Relaxed structures from a DFT study of interstitial H in amorphous Ga-Zn oxide (Ga:Zn = 1:1)

They can include metastable forms and reference structures, such as a clean host or a free molecule. Learned potentials proposed many of the starting structures, and made any amorphous part.

A periodic cell (Ga36HO90Zn36, charge +1), relaxed in HSE06:
163
Lattice="12.6413 0 0 0 12.6413 0 0 0 12.6413" pbc="T T T"
O 11.296 1.421 0.082
O 7.983 12.04 0.164
Ga 10.437 2.961 0.327
O 5.656 9.865 0.341
O 3.932 2.601 0.549
Zn 8.896 7.849 0.473
O 11.463 4.481 0.658
O 8.909 5.606 0.945
Ga 4.231 10.959 0.854
Ga 11.551 9.277 1.022
O 6.386 4.396 1.129
Zn 12.275 0.255 1.204
Zn 7.695 1.031 1.228
O 2.496 7.569 1.173
O 11.096 11.157 1.308
Zn 2.613 1.232 1.398
O 10.786 7.599 1.448
O 9.061 2.734 1.611
Zn 6.316 8.284 1.62
Zn 7.243 10.879 1.569
Ga 5.301 3.021 1.708
O 1.357 12.325 1.669
O 8.082 9.098 1.824
Ga 10.848 5.837 1.899
Ga 8.04 4.395 2.047
O 5.409 11.578 2.21
O 0.341 9.292 2.285
O 1.479 2.648 2.448
O 6.53 1.875 2.588
O 3.145 10.151 2.593
Ga 1.327 10.794 2.622
O 12.586 5.786 2.739
Zn 3.494 7.998 2.708
O 8.471 12.154 2.754
Ga 10.265 11.734 2.897
O 11.342 0.61 3.084
O 3.632 1.076 3.114
Zn 10.188 2.173 3.108
Ga 0.623 4.137 3.104
O 9.846 4.905 3.205
O 5.348 7.873 3.159
O 4.442 3.616 3.324
Zn 0.63 7.562 3.267
H 3.577 10.419 3.415
Zn 9.001 8.991 3.535
O 7.21 4.826 3.647
Ga 4.844 12.529 3.636
Ga 2.823 2.633 3.808
O 10.456 10.265 3.904
O 11.814 3.194 4.014
O 2.396 7.381 4.192
Ga 7.13 1.838 4.297
O 2.004 4.298 4.381
O 9.654 7.446 4.426
O 0.94 11.255 4.41
Zn 7.69 11.462 4.417
Zn 12.582 1.374 4.521
Ga 5.645 4.363 4.522
O 7.342 9.637 4.482
O 8.944 1.817 4.55
Zn 8.438 5.943 4.606
O 6.276 0.208 4.838
Ga 10.729 4.48 4.769
Ga 6.158 8.311 4.766
Ga 2.9 5.793 4.939
Zn 12.029 10.149 4.95
O 12.6 8.281 5.126
O 1.883 1.501 5.151
O 3.89 11.678 5.152
Ga 2.113 12.269 5.405
O 6.398 2.974 5.516
O 4.657 5.574 5.451
O 11.653 5.779 5.641
O 7.173 6.986 5.688
Ga 10.958 7.559 5.659
O 8.991 11.793 5.786
Ga 9.674 0.841 5.944
O 9.304 4.409 6.018
O 11.488 0.849 6.066
O 4.999 8.436 6.161
Zn 1.577 8.13 6.314
Zn 5.314 12.611 6.494
O 2.119 6.138 6.604
Zn 4.148 10.017 6.596
O 10.879 9.553 6.706
Zn 7.784 3.15 6.919
Zn 5.405 6.691 7.011
Ga 9.274 10.502 7.025
Zn 0.279 5.776 7.103
O 2.339 9.727 7.071
O 9.922 7.001 7.236
Ga 8.149 7.518 7.198
O 1.595 12.451 7.164
Zn 2.521 1.814 7.286
O 8.816 1.575 7.372
O 3.513 3.492 7.434
Ga 10.177 5.175 7.497
O 7.965 9.292 7.534
Zn 12.284 1.09 7.747
O 4.376 0.951 7.837
Ga 3 5.12 7.936
O 5.318 11.065 7.868
O 11.796 4.412 7.954
O 0.276 7.602 8.01
O 7.042 6.587 8.319
Ga 11.797 9.041 8.263
Ga 1.725 10.979 8.27
O 6.611 3.565 8.412
O 1.024 2.14 8.452
O 4.243 6.285 8.545
O 9.316 11.499 8.543
Zn 4.88 2.786 8.656
Zn 6.48 9.702 8.759
Ga 9.249 0.642 8.921
O 9.198 4.57 8.918
O 0.158 10.43 8.964
Ga 0.456 3.689 9.122
Ga 7.384 5.021 9.149
O 1.605 5.108 9.144
Ga 4.49 12.23 9.107
O 10.934 1.433 9.246
O 10.672 8.821 9.655
O 2.862 11.544 9.655
Zn 10.398 3.286 9.774
Zn 0.997 6.938 9.753
O 5.335 8.538 10.042
Zn 9.415 10.248 10.099
O 8.103 1.074 10.223
Ga 4.147 7.132 10.167
O 4.186 2.544 10.474
O 7.442 10.167 10.498
O 5.391 12.586 10.607
O 12.159 3.561 10.678
O 2.471 7.624 10.776
Zn 11.671 0.723 10.94
Zn 12.277 10.677 10.87
O 10.597 11.673 10.914
O 7.254 4.782 10.983
Zn 7.222 12.171 11.029
Zn 7.54 2.672 11.143
O 12.284 6.515 11.105
Ga 11.007 7.9 11.236
O 9.456 6.885 11.286
O 0.655 12.316 11.382
O 9.427 3.485 11.522
O 4.344 5.76 11.491
Ga 6.349 9 11.497
Ga 2.372 11.819 11.485
Zn 3.335 3.805 11.602
Ga 8.909 5.277 11.749
Ga 4.811 1.372 11.785
Ga 12.635 4.879 11.885
O 12.563 9.105 12.03
O 1.754 4.662 12.257
O 10.031 9.281 12.291
Zn 6.053 5.661 12.35
Zn 1.807 8.717 12.392
O 6.455 1.844 12.494
Zn 2.734 6.262 12.546
O 6.81 7.494 12.513
O 2.82 10.331 12.458
O 3.642 0.058 12.606
Zn 9.715 11.283 12.56

A periodic cell (Ga36HO90Zn36, charge -1), relaxed in r2SCAN:
163
Lattice="12.6413 0 0 0 12.6413 0 0 0 12.6413" pbc="T T T"
O 6.831 7.46 -0.001
Zn 2.679 6.411 0.05
O 7.991 11.979 0.085
Ga 10.446 2.896 0.259
O 5.764 9.885 0.438
Ga 4.386 11.296 0.471
O 3.979 2.714 0.6
O 11.473 4.426 0.618
O 8.955 5.688 0.845
Zn 8.897 7.749 0.821
Zn 12.289 12.616 0.792
Ga 11.678 9.151 1.012
O 6.532 4.314 1.116
O 2.96 7.88 1.116
O 11.034 10.993 1.13
Zn 7.838 0.981 1.186
Zn 2.522 1.196 1.277
Zn 7.321 10.832 1.527
O 9.079 2.736 1.564
Ga 5.478 2.864 1.636
O 10.859 7.571 1.648
O 1.305 12.238 1.579
Zn 6.221 8.303 1.712
Ga 11.005 5.783 1.901
O 8.053 9.06 2.029
Ga 8.162 4.459 2.067
O 0.476 9.232 2.284
O 1.528 2.556 2.473
O 6.614 1.684 2.603
O 0.111 5.757 2.666
Ga 1.376 10.794 2.661
O 8.582 12.113 2.653
Ga 10.362 11.661 2.792
H 6.124 12.574 2.775
Zn 3.546 8.393 2.887
O 3.174 10.363 2.905
O 11.4 0.548 2.963
O 3.606 0.862 3.008
Zn 10.218 2.054 3.002
O 5.959 11.619 2.984
Ga 0.727 4.087 3.108
O 9.877 4.89 3.113
O 4.565 3.469 3.295
Zn 0.644 7.563 3.328
O 5.455 8.256 3.424
Ga 4.149 11.824 3.45
O 7.203 5.029 3.569
Zn 9.094 9.022 3.643
Ga 2.957 2.502 3.745
O 10.652 10.127 3.685
O 11.857 3.19 3.909
O 2.441 7.415 4.192
O 2.137 4.258 4.336
Zn 12.622 1.324 4.363
Ga 7.119 1.798 4.369
Ga 5.669 4.428 4.438
O 9.636 7.388 4.429
O 0.821 11.354 4.414
Zn 7.678 11.585 4.36
O 8.982 1.925 4.462
Ga 10.729 4.414 4.705
Zn 8.409 5.944 4.717
Ga 2.929 5.8 4.918
Ga 6.357 8.494 5.014
Zn 12.005 10.163 4.998
O 12.601 8.271 5.133
O 7.746 9.747 5.051
O 1.961 1.511 5.184
O 6.635 0.293 5.296
O 4.703 5.66 5.395
O 3.807 11.729 5.361
O 6.449 3.108 5.452
O 11.69 5.752 5.519
O 9.358 11.79 5.472
Ga 2 12.271 5.495
Ga 10.947 7.519 5.646
Ga 9.724 0.895 5.825
O 7.221 7.019 5.843
O 9.301 4.426 5.937
O 11.525 1.116 5.973
Zn 1.563 8.111 6.3
O 5.203 8.591 6.443
Zn 5.275 0.108 6.516
O 2.093 6.151 6.573
O 10.733 9.442 6.588
Zn 4.096 10.086 6.619
Ga 9.023 10.437 6.685
Zn 7.759 3.165 6.898
Zn 5.427 6.681 7.047
O 2.28 9.713 7.046
Zn 0.237 5.771 7.052
O 8.799 1.601 7.239
Zn 2.474 1.962 7.166
O 1.236 12.389 7.151
O 9.95 6.91 7.282
O 3.485 3.599 7.387
Ga 8.187 7.47 7.41
Ga 10.139 5.073 7.492
Zn 12.292 1.047 7.693
O 8.013 9.232 7.801
O 4.22 1.006 7.856
O 11.789 4.386 7.893
Ga 2.942 5.191 7.973
O 0.2 7.562 8.002
O 5.223 11.11 7.958
Ga 11.641 8.96 8.168
Ga 1.549 10.926 8.22
O 9.115 11.523 8.222
O 6.521 3.569 8.32
O 1.024 2.157 8.416
O 7.005 6.528 8.426
Zn 4.8 2.835 8.636
O 4.194 6.352 8.564
Zn 6.297 9.652 8.749
Ga 9.082 0.622 8.764
O 9.1 4.31 8.78
O -0.001 10.328 8.905
Ga 0.428 3.69 9.097
Ga 4.328 12.263 9.128
O 10.825 1.339 9.157
Ga 7.347 4.926 9.176
O 1.539 5.154 9.172
O 2.636 11.637 9.532
O 10.526 8.801 9.584
Zn 9.16 10.223 9.694
Zn 10.344 3.174 9.772
Zn 0.915 7.017 9.797
O 7.944 1.033 10.112
O 5.315 8.506 10.139
Ga 4.098 7.133 10.234
O 4.384 2.83 10.507
O 7.337 10.183 10.493
O 12.109 3.578 10.646
O 9.283 6.521 10.679
O 5.17 12.568 10.709
Zn 11.34 0.503 10.829
O 2.414 7.653 10.801
Zn 12.069 10.428 10.808
O 10.354 11.429 10.75
O 7.132 4.644 10.996
Ga 10.638 7.668 11.033
Zn 7.065 12.17 11.03
Zn 7.387 2.59 11.143
O 12.144 6.545 11.098
Ga 2.093 11.995 11.331
O 0.288 12.134 11.403
O 9.359 3.393 11.492
O 4.319 5.827 11.601
Ga 6.377 8.963 11.569
Zn 3.368 3.934 11.694
Ga 8.805 5.18 11.71
Ga 4.601 1.465 11.774
Ga 12.612 4.907 11.838
O 2.795 0.89 11.973
O 0.066 9.144 12.1
O 2.951 10.577 12.128
O 1.732 4.819 12.292
O 9.963 8.909 12.289
Zn 6.033 5.629 12.423
Zn 1.987 8.948 12.393
Zn 9.587 10.934 12.423
O 11.138 1.281 12.613
O 6.37 1.742 12.55

A periodic cell (Ga36HO90Zn36, charge -1), relaxed in HSE06:
163
Lattice="12.6413 0 0 0 12.6413 0 0 0 12.6413" pbc="T T T"
Zn 2.69 6.414 0.023
O 7.991 11.968 0.098
Ga 10.446 2.904 0.257
O 5.763 9.874 0.431
Ga 4.392 11.307 0.466
O 3.993 2.707 0.605
O 11.469 4.436 0.604
O 8.948 5.683 0.841
Zn 8.913 7.748 0.816
Zn 12.285 12.609 0.79
Ga 11.687 9.149 1.012
O 6.528 4.313 1.116
O 2.915 7.871 1.12
O 11.034 10.988 1.145
Zn 7.818 0.976 1.187
Zn 2.53 1.184 1.284
Zn 7.305 10.828 1.538
O 9.087 2.743 1.563
Ga 5.475 2.874 1.648
O 10.876 7.56 1.627
O 1.299 12.236 1.586
Zn 6.24 8.299 1.698
Ga 11.015 5.779 1.899
O 8.063 9.056 2.018
Ga 8.162 4.457 2.058
O 0.457 9.247 2.309
O 1.538 2.569 2.47
O 6.607 1.69 2.604
O 0.109 5.743 2.677
Ga 1.375 10.8 2.67
O 8.57 12.107 2.663
Ga 10.348 11.665 2.792
H 6.111 12.577 2.782
Zn 3.541 8.386 2.878
O 3.163 10.361 2.927
O 11.379 0.549 2.97
O 3.596 0.857 3.024
Zn 10.204 2.06 3.016
O 5.944 11.627 2.986
Ga 0.73 4.082 3.123
O 9.889 4.89 3.106
O 4.566 3.462 3.305
Zn 0.65 7.56 3.327
O 5.45 8.223 3.396
Ga 4.139 11.821 3.454
O 7.208 5.019 3.562
Ga 2.951 2.5 3.743
Zn 9.083 9.024 3.653
O 10.628 10.149 3.707
O 11.86 3.194 3.923
O 2.439 7.4 4.181
O 2.142 4.255 4.339
Zn 12.598 1.319 4.377
Ga 7.112 1.794 4.367
Ga 5.675 4.426 4.435
O 9.643 7.385 4.423
O 0.825 11.367 4.417
Zn 7.663 11.578 4.375
O 8.97 1.906 4.47
Ga 10.741 4.434 4.698
Zn 8.412 5.94 4.712
Ga 2.93 5.798 4.915
Ga 6.341 8.48 4.986
O 7.717 9.731 5.018
Zn 12.015 10.154 4.974
O 12.598 8.271 5.141
O 1.96 1.51 5.189
O 6.616 0.298 5.29
O 6.46 3.112 5.446
O 4.7 5.647 5.389
O 3.797 11.727 5.364
O 11.688 5.761 5.531
O 9.321 11.782 5.502
Ga 1.999 12.276 5.503
Ga 10.942 7.524 5.648
Ga 9.708 0.884 5.831
O 7.217 7.021 5.824
O 9.314 4.427 5.921
O 11.505 1.093 5.98
Zn 1.556 8.11 6.312
O 5.176 8.577 6.396
Zn 5.263 0.092 6.516
O 2.093 6.15 6.567
O 10.734 9.437 6.6
Zn 4.093 10.076 6.629
Ga 9.042 10.436 6.713
Zn 7.751 3.147 6.908
Zn 5.42 6.689 7.035
Zn 0.235 5.779 7.062
O 2.281 9.707 7.064
O 8.791 1.583 7.247
Zn 2.481 1.978 7.167
O 1.228 12.376 7.152
O 9.934 6.911 7.267
O 3.489 3.609 7.408
Ga 8.175 7.476 7.385
Ga 10.136 5.079 7.474
Zn 12.29 1.041 7.693
O 7.998 9.236 7.775
O 4.222 1.007 7.858
O 11.779 4.393 7.893
Ga 2.943 5.202 7.967
O 0.198 7.567 8.005
O 5.214 11.107 7.964
Ga 11.643 8.963 8.174
Ga 1.55 10.924 8.226
O 9.136 11.515 8.246
O 6.53 3.567 8.336
O 1.014 2.171 8.393
O 7.009 6.523 8.403
Zn 4.804 2.838 8.646
O 4.19 6.361 8.559
Ga 9.09 0.616 8.772
O 9.102 4.317 8.764
Zn 6.314 9.676 8.77
O 0.009 10.318 8.914
Ga 0.423 3.697 9.084
O 1.529 5.16 9.147
Ga 4.324 12.27 9.127
O 10.823 1.341 9.164
Ga 7.358 4.933 9.169
O 2.635 11.647 9.529
O 10.53 8.796 9.584
Zn 9.179 10.226 9.721
Zn 10.347 3.187 9.763
Zn 0.923 7.016 9.799
O 7.953 1.026 10.114
O 5.326 8.503 10.141
Ga 4.109 7.135 10.228
O 4.384 2.826 10.515
O 7.347 10.18 10.501
O 12.113 3.592 10.633
O 9.307 6.509 10.684
O 5.172 12.577 10.698
Zn 11.345 0.511 10.839
O 2.429 7.653 10.794
Zn 12.082 10.44 10.817
O 10.366 11.434 10.773
O 7.148 4.651 10.986
Ga 10.647 7.666 11.031
Zn 7.064 12.18 11.045
Zn 7.392 2.591 11.133
O 12.156 6.553 11.102
Ga 2.102 12.008 11.329
O 0.3 12.144 11.401
O 9.366 3.396 11.489
O 4.327 5.83 11.593
Ga 6.383 8.96 11.57
Zn 3.367 3.923 11.708
Ga 8.813 5.178 11.709
Ga 4.609 1.465 11.777
Ga 12.614 4.909 11.831
O 2.802 0.897 11.975
O 0.074 9.155 12.109
O 2.956 10.589 12.117
O 1.73 4.821 12.278
O 9.975 8.905 12.283
Zn 6.043 5.626 12.41
Zn 2.001 8.959 12.383
Zn 9.593 10.932 12.438
O 6.38 1.738 12.536
O 11.159 1.303 12.617
O 6.839 7.457 12.625

A periodic cell (Ga36HO90Zn36, charge -1), relaxed in r2SCAN:
163
Lattice="12.6413 0 0 0 12.6413 0 0 0 12.6413" pbc="T T T"
O 11.314 1.412 0.039
Zn 2.687 6.4 0.109
O 8.089 12.163 0.108
Ga 10.46 2.947 0.34
Zn 8.861 7.83 0.537
O 3.927 2.81 0.568
O 11.44 4.505 0.648
O 8.899 5.638 1.002
Ga 4.395 10.409 1.002
Ga 11.539 9.312 1.099
Zn 12.223 0.26 1.228
Zn 7.689 1.056 1.204
O 6.399 4.5 1.185
H 4.597 8.735 1.215
Zn 2.615 1.281 1.305
O 11.05 11.186 1.304
O 2.267 7.668 1.415
Zn 7.29 10.898 1.418
O 10.821 7.608 1.544
O 1.33 12.373 1.532
O 9.086 2.753 1.61
Ga 5.336 3.066 1.684
Zn 6.26 8.175 1.74
Ga 10.874 5.831 1.95
O 7.987 9.068 1.861
Ga 8.047 4.389 2.114
O 5.516 11.39 2.211
O 0.324 9.437 2.418
O 6.641 2.01 2.531
O 1.483 2.581 2.497
Ga 1.491 10.916 2.572
O 0 5.743 2.735
O 8.405 12.133 2.736
O 3.246 10.393 2.769
Zn 3.552 8.32 2.877
Ga 10.188 11.735 2.901
Zn 0.846 7.514 3.025
O 11.272 0.618 3.077
O 3.608 0.919 3.057
Zn 10.124 2.187 3.16
Ga 0.67 4.099 3.155
O 9.867 4.863 3.229
O 4.473 3.526 3.372
O 5.383 7.767 3.369
Zn 8.961 8.944 3.543
Ga 4.457 12.023 3.549
O 7.226 4.804 3.734
Ga 2.879 2.515 3.805
O 10.416 10.215 3.841
O 11.841 3.165 4.045
Ga 7.005 1.676 4.268
O 2.47 7.413 4.263
O 0.863 11.444 4.315
Zn 7.539 11.405 4.345
O 2.073 4.27 4.396
O 9.637 7.405 4.436
Zn 12.187 9.983 4.441
Zn 12.57 1.294 4.495
O 8.848 1.778 4.554
Ga 5.654 4.296 4.584
O 7.42 9.567 4.648
O 6.111 0.079 4.726
Zn 8.442 5.915 4.696
Ga 10.755 4.454 4.8
Ga 6.21 8.254 4.929
Ga 2.959 5.776 4.968
O 12.625 8.225 5.048
O 1.92 1.491 5.225
O 3.773 11.643 5.327
O 6.344 2.841 5.535
O 4.71 5.558 5.516
Ga 2.005 12.231 5.51
O 11.647 5.789 5.641
Ga 10.956 7.601 5.663
O 8.95 11.762 5.664
O 7.202 6.907 5.844
Ga 9.642 0.798 5.924
O 9.321 4.356 6.046
O 11.457 0.898 6.055
Zn 1.593 8.125 6.193
Zn 5.222 0.056 6.413
O 5.111 8.455 6.385
O 2.138 6.143 6.625
Zn 4.124 10.016 6.601
O 10.813 9.389 6.676
Zn 7.793 3.105 6.856
Ga 9.274 10.46 6.886
O 2.308 9.693 7.048
Zn 0.288 5.786 7.074
Zn 5.448 6.642 7.136
Zn 2.517 1.947 7.191
O 1.364 12.375 7.225
O 9.939 6.944 7.289
Ga 8.188 7.5 7.334
O 8.8 1.54 7.369
O 3.536 3.584 7.39
Ga 10.197 5.13 7.531
O 7.996 9.289 7.573
Zn 12.345 1.002 7.731
O 4.283 1.009 7.787
O 5.304 11.123 7.835
O 11.84 4.406 7.947
Ga 2.992 5.167 8.003
O 0.261 7.547 8.025
Ga 11.735 8.953 8.246
O 6.628 3.6 8.334
Ga 1.679 10.897 8.296
O 1.055 2.162 8.413
O 9.503 11.514 8.372
O 7.069 6.607 8.48
Zn 4.888 2.841 8.604
O 4.244 6.301 8.657
Zn 6.419 9.717 8.665
Ga 9.277 0.612 8.908
O 9.235 4.534 8.974
O 0.141 10.284 8.989
Ga 0.479 3.69 9.131
Ga 4.446 12.267 9.059
O 10.972 1.421 9.235
Ga 7.416 4.981 9.194
O 1.628 5.121 9.242
O 2.869 11.478 9.627
O 10.629 8.794 9.679
Zn 10.423 3.236 9.812
Zn 0.985 6.98 9.784
Zn 9.407 10.294 9.927
O 5.328 8.586 10.034
O 8.128 1.007 10.226
Ga 4.116 7.218 10.254
O 7.503 10.195 10.337
O 4.261 2.853 10.437
O 5.39 0.167 10.477
O 12.186 3.577 10.699
O 2.425 7.716 10.847
O 10.589 11.63 10.84
Zn 11.694 0.666 10.912
Zn 12.257 10.599 10.857
O 7.235 4.761 11.029
O 12.243 6.548 11.107
Zn 7.088 12.112 11.076
Zn 7.569 2.592 11.15
O 9.408 6.875 11.334
Ga 10.951 7.911 11.281
O 0.626 12.216 11.266
Ga 6.43 9.068 11.431
O 9.423 3.462 11.54
Ga 2.38 11.86 11.476
Zn 3.344 3.99 11.647
Ga 4.743 1.544 11.679
O 4.295 5.933 11.664
Ga 8.896 5.25 11.806
Ga 12.632 4.924 11.897
O 12.557 9.119 12.122
O 3.336 0.513 12.286
O 1.742 4.795 12.348
Zn 6.062 5.717 12.376
O 10.017 9.254 12.379
O 6.394 1.901 12.493
O 6.771 7.585 12.537
Zn 1.808 8.825 12.457
O 2.901 10.406 12.507
O 5.911 10.434 12.512
Zn 9.732 11.268 12.49

A periodic cell (Ga36HO90Zn36, charge -1), relaxed in HSE06:
163
Lattice="12.6413 0 0 0 12.6413 0 0 0 12.6413" pbc="T T T"
O 11.328 1.429 0.051
Zn 2.684 6.402 0.073
O 8.088 12.153 0.12
Ga 10.458 2.954 0.339
Zn 8.873 7.83 0.539
O 3.943 2.801 0.576
O 11.439 4.508 0.639
O 8.901 5.631 0.996
Ga 4.392 10.412 1.006
Ga 11.546 9.312 1.093
Zn 7.672 1.054 1.201
O 6.402 4.493 1.179
H 4.587 8.733 1.207
Zn 12.21 0.268 1.258
Zn 2.614 1.27 1.305
O 11.048 11.182 1.32
O 2.27 7.663 1.394
Zn 7.285 10.892 1.429
O 10.841 7.601 1.532
O 1.32 12.368 1.529
O 9.093 2.762 1.614
Ga 5.336 3.073 1.697
Zn 6.271 8.177 1.736
Ga 10.881 5.829 1.943
O 7.997 9.063 1.862
Ga 8.047 4.391 2.106
O 5.505 11.394 2.212
O 0.328 9.438 2.416
O 6.637 2.011 2.533
O 1.485 2.588 2.494
Ga 1.495 10.919 2.571
O 0.001 5.731 2.732
O 8.405 12.124 2.746
O 3.244 10.392 2.76
Zn 3.555 8.314 2.866
Ga 10.184 11.732 2.909
Zn 0.863 7.5 2.988
O 11.26 0.618 3.089
O 3.602 0.917 3.061
Zn 10.11 2.186 3.172
Ga 0.672 4.094 3.16
O 9.875 4.875 3.226
O 4.475 3.52 3.378
O 5.384 7.759 3.356
Zn 8.958 8.956 3.559
Ga 4.458 12.03 3.551
O 7.225 4.812 3.719
Ga 2.875 2.514 3.798
O 10.416 10.226 3.858
O 11.839 3.175 4.049
O 2.462 7.401 4.244
Ga 6.999 1.679 4.267
O 0.876 11.438 4.311
O 2.079 4.269 4.386
O 9.635 7.411 4.445
Zn 12.196 9.974 4.418
Zn 7.542 11.414 4.365
Zn 12.555 1.31 4.515
O 8.838 1.76 4.561
Ga 5.658 4.303 4.576
O 7.396 9.572 4.628
O 6.106 0.087 4.729
Zn 8.443 5.913 4.697
Ga 10.763 4.474 4.793
Ga 6.203 8.252 4.914
Ga 2.954 5.776 4.962
O 12.616 8.235 5.074
O 1.92 1.49 5.222
O 3.771 11.645 5.322
O 6.357 2.857 5.524
O 4.702 5.551 5.505
Ga 2.006 12.234 5.505
O 11.639 5.797 5.657
Ga 10.949 7.609 5.671
O 8.944 11.755 5.691
O 7.199 6.916 5.831
Ga 9.634 0.791 5.932
O 9.328 4.359 6.032
O 11.444 0.897 6.063
Zn 1.591 8.125 6.191
Zn 5.215 0.041 6.418
O 5.095 8.45 6.354
O 2.131 6.14 6.613
Zn 4.124 10.012 6.611
O 10.797 9.379 6.701
Zn 7.792 3.094 6.864
Ga 9.272 10.456 6.908
Zn 0.279 5.8 7.092
Zn 5.437 6.652 7.123
O 2.312 9.687 7.058
Zn 2.521 1.956 7.191
O 1.362 12.366 7.216
O 9.922 6.94 7.286
Ga 8.176 7.499 7.322
O 8.801 1.53 7.375
O 3.536 3.592 7.407
Ga 10.193 5.131 7.517
O 7.985 9.285 7.569
Zn 12.342 0.993 7.738
O 4.283 1.006 7.791
O 5.3 11.122 7.842
O 11.829 4.407 7.948
Ga 2.986 5.178 7.993
O 0.26 7.55 8.042
O 6.636 3.592 8.348
Ga 11.737 8.953 8.253
Ga 1.679 10.897 8.292
O 1.046 2.172 8.395
O 9.494 11.509 8.389
O 7.062 6.592 8.457
Zn 4.887 2.844 8.611
O 4.227 6.318 8.646
Zn 6.429 9.73 8.684
Ga 9.281 0.608 8.914
O 9.232 4.531 8.956
O 0.141 10.286 8.978
Ga 0.474 3.692 9.119
Ga 4.443 12.269 9.061
O 10.968 1.417 9.244
Ga 7.422 4.982 9.186
O 1.614 5.126 9.215
O 2.869 11.479 9.618
O 10.645 8.797 9.694
Zn 10.429 3.244 9.805
Zn 0.99 6.976 9.796
Zn 9.413 10.288 9.943
O 5.337 8.578 10.043
O 8.127 1.005 10.22
Ga 4.124 7.214 10.25
O 4.268 2.845 10.446
O 7.504 10.192 10.352
O 5.382 0.15 10.484
O 12.191 3.587 10.688
Zn 12.255 10.603 10.847
Zn 11.695 0.667 10.929
O 2.439 7.705 10.858
O 10.586 11.633 10.854
O 7.251 4.77 11.02
Zn 7.572 2.595 11.14
O 12.256 6.552 11.127
Zn 7.094 12.12 11.082
O 0.634 12.215 11.236
O 9.427 6.87 11.34
Ga 10.962 7.909 11.29
Ga 6.429 9.065 11.439
O 9.428 3.467 11.538
Ga 2.381 11.868 11.466
Ga 4.747 1.537 11.68
Zn 3.358 3.978 11.666
O 4.306 5.926 11.652
Ga 8.903 5.251 11.805
Ga 12.635 4.919 11.894
O 12.564 9.13 12.122
O 3.321 0.53 12.269
O 1.742 4.79 12.335
Zn 6.072 5.715 12.367
O 10.03 9.252 12.383
O 6.402 1.889 12.477
O 6.779 7.583 12.536
Zn 1.817 8.841 12.455
O 2.91 10.422 12.502
O 5.912 10.413 12.532
Zn 9.739 11.269 12.505
